Relaxed structures from a DFT study of gaseous NbF4(NCO); name: tetrafluoro(isocyanato)niobium

They can include metastable forms and fragments. An ion may have rearranged or come apart. Learned potentials proposed many of the starting structures.

The neutral form of NbF4(NCO) (1 C, 4 F, 1 N, 1 Nb and 1 O atoms, singlet), relaxed in ωB97X-D3(BJ):
8
pbc="F F F"
Nb -0.512 0.38 -0.667
F -1.797 -0.708 -1.414
F 0.615 -0.125 -2.07
F -0.125 2.131 -1.088
F -1.841 1.033 0.475
O 1.871 -1.389 2.435
C 1.23 -0.911 1.6
N 0.56 -0.411 0.728

The cation of NbF4(NCO) (1 C, 4 F, 1 N, 1 Nb and 1 O atoms, charge +1, doublet), relaxed in ωB97X-D3(BJ):
8
pbc="F F F"
Nb -0.581 0.613 -0.845
F -1.794 -0.715 -0.777
F 0.99 0.245 -1.659
F -1.313 1.617 -2.144
F -0.65 1.816 0.498
O 1.72 -1.772 2.47
C 1.128 -1.203 1.658
N 0.499 -0.602 0.798

The anion of NbF4(NCO) (1 C, 4 F, 1 N, 1 Nb and 1 O atoms, charge -1, doublet), relaxed in ωB97X-D3(BJ):
8
pbc="F F F"
Nb -0.7 -0.021 -0.711
F -2.068 -0.064 -2.12
F 0.214 -1.393 -1.622
F -0.454 1.854 -0.965
F -2.035 -0.226 0.634
O 2.528 -0.044 2.431
C 1.678 -0.049 1.593
N 0.836 -0.057 0.759

The neutral form of NbF3(NCO) (1 C, 3 F, 1 N, 1 Nb and 1 O atoms, doublet), relaxed in ωB97X-D3(BJ):
7
pbc="F F F"
Nb 0.189 -0.596 0.9
F 0.957 -2.144 0.208
F -1.377 -0.397 1.887
F 1.479 -0.067 2.143
O -0.629 1.693 -2.687
C -0.416 1.077 -1.723
N -0.203 0.433 -0.728

The cation of NbF3(NCO) (1 C, 3 F, 1 N, 1 Nb and 1 O atoms, charge +1, singlet), relaxed in ωB97X-D3(BJ):
7
pbc="F F F"
Nb 0.192 -0.589 0.865
F 0.813 -2.194 0.342
F -1.346 -0.786 1.78
F 1.418 0.256 1.877
O -0.571 1.751 -2.573
C -0.365 1.123 -1.648
N -0.141 0.439 -0.643

The anion of NbF3(NCO) (1 C, 3 F, 1 N, 1 Nb and 1 O atoms, charge -1, singlet), relaxed in ωB97X-D3(BJ):
7
pbc="F F F"
Nb 0.452 -0.344 0.989
F 1.412 -1.714 0.066
F -0.883 0.627 1.953
F 1.527 -0.573 2.577
O -1.272 1.055 -2.897
C -0.835 0.668 -1.861
N -0.402 0.28 -0.826
